Relaxed crystal structures

Eu2SbI (R-3m), relaxed in r2SCAN:
{"group": "R-3m", "cell": {"a": 4.735, "c": 23.129}, "sites": [["Eu", "6c", 0, 0, 0.2608], ["Sb", "3a", 0, 0, 0], ["I", "3b", 0, 0, 0.5]]}

Eu2AsCl (R-3m), relaxed in r2SCAN:
{"group": "R-3m", "cell": {"a": 4.368, "c": 20.682}, "sites": [["Eu", "6c", 0, 0, 0.256], ["As", "3a", 0, 0, 0], ["Cl", "3b", 0, 0, 0.5]]}
